Relaxed structures: F-43m CdSe(100) on Cmce Ba2PdF6(100)

2 cells of CdSe(100) on 1 of Ba2PdF6(100), with [001] along [001]; the film is strained by +0.5% and +0.5% in the plane and −0.6% along its normal. The learned potential PET-MAD placed the film on the substrate, for up to three pairs of terminations. DFT then relaxed up to 6 Å on each side of the interface, with the rest of the substrate held and the rest of the film rigid, and the same atoms of each slab alone.

The interface (12 Ba, 16 Cd, 36 F, 6 Pd and 16 Se atoms), relaxed in r2SCAN+rVV10:
86
Lattice="6.1398 0 0 0 6.141 0 0 0 61.44" pbc="T T F"
F 1.495 1.486 6.685
F 4.655 4.646 6.69
Ba 0.005 3.067 7.909
Ba 3.072 6.137 7.908
F 1.003 5.144 9.249
F 5.14 1 9.254
F 2.086 2.078 9.312
F 4.071 4.059 9.318
Pd 0.001 0 10.663
Pd 3.074 3.067 10.692
F 5.154 0.982 12.078
F 2.084 2.089 12.078
F 4.056 4.052 12.078
F 0.986 5.159 12.078
Ba 3.07 0 13.407
Ba 0 3.071 13.407
F 1.535 1.502 14.937
F 4.605 1.568 14.937
F 1.535 4.573 14.937
F 4.605 4.639 14.937
Ba 0 0 16.466
Ba 3.07 3.071 16.466
F 4.056 0.982 17.796
F 0.986 2.089 17.796
F 5.154 4.052 17.796
F 2.084 5.159 17.796
Pd 3.07 0 19.199
Pd 0 3.071 19.199
F 4.056 0.982 20.603
F 0.986 2.089 20.603
F 5.154 4.052 20.603
F 2.084 5.159 20.603
Ba 0 0 21.932
Ba 3.07 3.071 21.932
F 1.535 1.502 23.462
F 4.605 1.568 23.462
F 1.535 4.573 23.462
F 4.605 4.639 23.462
Ba 3.07 0 24.991
Ba 0 3.071 24.991
F 2.05 2.052 26.329
F 4.014 4.014 26.256
F 5.158 0.974 26.355
F 0.972 5.164 26.355
Pd 3.056 3.061 27.696
Pd 6.125 6.131 27.764
F 2.111 2.12 29.139
F 4.052 4.059 29.063
F 5.111 0.984 29.151
F 0.98 5.117 29.151
Ba 6.111 3.05 30.458
Ba 3.043 6.121 30.457
F 1.151 1.159 31.598
F 4.891 4.899 31.622
Cd 6.099 6.109 33.111
Se 4.318 1.751 33.33
Se 1.743 4.327 33.33
Cd 6.1 3.039 34.855
Cd 3.031 6.109 34.855
Se 1.48 1.488 36.382
Se 4.578 4.587 36.382
Cd 3.029 3.038 37.895
Cd 6.099 6.108 37.895
Se 4.564 1.502 39.413
Se 1.494 4.573 39.413
Cd 6.099 3.038 40.931
Cd 3.029 6.108 40.931
Se 1.494 1.502 42.449
Se 4.564 4.573 42.449
Cd 3.029 3.038 43.967
Cd 6.099 6.108 43.967
Se 4.564 1.502 45.485
Se 1.494 4.573 45.485
Cd 6.099 3.038 47.003
Cd 3.029 6.108 47.003
Se 1.494 1.502 48.521
Se 4.564 4.573 48.521
Cd 3.029 3.038 50.039
Cd 6.099 6.108 50.039
Se 4.552 1.511 51.546
Se 1.5 4.559 51.547
Cd 6.095 3.035 53.087
Cd 3.024 6.109 53.086
Se 1.3 1.311 54.636
Se 4.758 4.771 54.629
Cd 3.031 3.04 54.742

The strained slab of F-43m CdSe(100) alone (16 Cd and 16 Se atoms), relaxed in r2SCAN+rVV10:
32
Lattice="6.1398 0 0 0 6.141 0 0 0 34.56" pbc="T T F"
Cd 6.092 6.108 6.508
Se 4.367 1.701 6.609
Se 1.686 4.378 6.603
Cd 6.101 3.038 8.158
Cd 3.028 6.106 8.154
Se 1.484 1.492 9.696
Se 4.57 4.581 9.697
Cd 3.027 3.035 11.205
Cd 6.097 6.106 11.205
Se 4.562 1.5 12.723
Se 1.492 4.571 12.723
Cd 6.097 3.035 14.241
Cd 3.027 6.106 14.241
Se 1.492 1.5 15.759
Se 4.562 4.571 15.759
Cd 3.027 3.035 17.277
Cd 6.097 6.106 17.277
Se 4.562 1.5 18.795
Se 1.492 4.571 18.795
Cd 6.097 3.035 20.314
Cd 3.027 6.106 20.314
Se 1.492 1.5 21.832
Se 4.562 4.571 21.832
Cd 3.027 3.035 23.35
Cd 6.097 6.106 23.35
Se 4.55 1.508 24.856
Se 1.498 4.557 24.857
Cd 6.093 3.033 26.397
Cd 3.022 6.106 26.396
Se 1.298 1.309 27.946
Se 4.757 4.768 27.939
Cd 3.029 3.038 28.052

The interface (12 Ba, 16 Cd, 36 F, 6 Pd and 16 Se atoms), relaxed in r2SCAN+rVV10:
86
Lattice="6.1398 0 0 0 6.141 0 0 0 64" pbc="T T F"
F 1.495 1.486 6.984
F 4.655 4.646 6.989
Ba 0.005 3.067 8.208
Ba 3.072 6.137 8.207
F 1.003 5.144 9.548
F 5.14 1 9.553
F 2.086 2.078 9.611
F 4.071 4.059 9.617
Pd 0.001 0 10.962
Pd 3.074 3.067 10.992
F 5.154 0.982 12.377
F 2.084 2.089 12.377
F 4.056 4.052 12.377
F 0.986 5.159 12.377
Ba 3.07 0 13.706
Ba 0 3.071 13.706
F 1.535 1.502 15.236
F 4.605 1.568 15.236
F 1.535 4.573 15.236
F 4.605 4.639 15.236
Ba 0 0 16.765
Ba 3.07 3.071 16.765
F 4.056 0.982 18.095
F 0.986 2.089 18.095
F 5.154 4.052 18.095
F 2.084 5.159 18.095
Pd 3.07 0 19.498
Pd 0 3.071 19.498
F 4.056 0.982 20.902
F 0.986 2.089 20.902
F 5.154 4.052 20.902
F 2.084 5.159 20.902
Ba 0 0 22.232
Ba 3.07 3.071 22.232
F 1.535 1.502 23.761
F 4.605 1.568 23.761
F 1.535 4.573 23.761
F 4.605 4.639 23.761
Ba 3.07 0 25.29
Ba 0 3.071 25.29
F 2.087 2.089 26.593
F 4.054 4.054 26.602
F 0.969 5.174 26.648
F 5.151 0.987 26.655
Pd 3.061 3.074 27.998
Pd 6.127 0.004 28.062
F 5.111 1.011 29.443
F 2.033 2.059 29.351
F 4.07 4.096 29.358
F 0.996 5.127 29.439
Ba 3.049 0.005 30.761
Ba 6.118 3.074 30.761
F 0.912 0.938 32.053
F 5.178 5.205 32.061
Se 3.042 3.072 32.353
Cd 1.658 1.69 33.999
Cd 4.422 4.454 34.002
Se 3.037 0 35.467
Se 6.108 3.068 35.467
Cd 4.574 1.533 36.986
Cd 1.5 4.606 36.986
Se 3.037 3.069 38.493
Se 6.106 6.139 38.493
Cd 1.502 1.534 40.011
Cd 4.571 4.604 40.011
Se 6.106 3.069 41.529
Se 3.037 6.139 41.529
Cd 4.571 1.534 43.047
Cd 1.502 4.604 43.047
Se 3.037 3.069 44.565
Se 6.106 6.139 44.565
Cd 1.502 1.534 46.083
Cd 4.571 4.604 46.083
Se 6.106 3.069 47.601
Se 3.037 6.139 47.601
Cd 4.571 1.534 49.119
Cd 1.502 4.604 49.119
Se 3.037 3.069 50.637
Se 6.106 6.139 50.637
Cd 1.514 1.552 52.147
Cd 4.557 4.587 52.149
Se 3.036 0.003 53.679
Se 6.111 3.071 53.685
Cd 4.946 1.168 55.119
Cd 1.139 4.983 55.118
Se 6.088 6.119 56.996

The strained slab of F-43m CdSe(100) alone (16 Cd and 16 Se atoms), relaxed in r2SCAN+rVV10:
32
Lattice="6.1398 0 0 0 6.141 0 0 0 38.4" pbc="T T F"
Se 3.031 3.066 6.768
Cd 1.863 1.905 8.646
Cd 4.197 4.232 8.644
Se 6.099 3.07 10.087
Se 3.029 6.138 10.082
Cd 4.582 1.513 11.618
Cd 1.483 4.619 11.621
Se 3.029 3.065 13.129
Se 6.099 6.135 13.129
Cd 1.494 1.53 14.647
Cd 4.564 4.6 14.647
Se 6.099 3.065 16.165
Se 3.029 6.135 16.165
Cd 4.564 1.53 17.683
Cd 1.494 4.6 17.683
Se 3.029 3.065 19.201
Se 6.099 6.135 19.201
Cd 1.494 1.53 20.719
Cd 4.564 4.6 20.719
Se 6.099 3.065 22.237
Se 3.029 6.135 22.237
Cd 4.564 1.53 23.755
Cd 1.494 4.6 23.755
Se 3.029 3.065 25.273
Se 6.099 6.135 25.273
Cd 1.506 1.548 26.783
Cd 4.549 4.583 26.785
Se 6.103 3.066 28.321
Se 3.028 6.139 28.315
Cd 4.938 1.164 29.755
Cd 1.131 4.979 29.754
Se 6.08 6.114 31.632
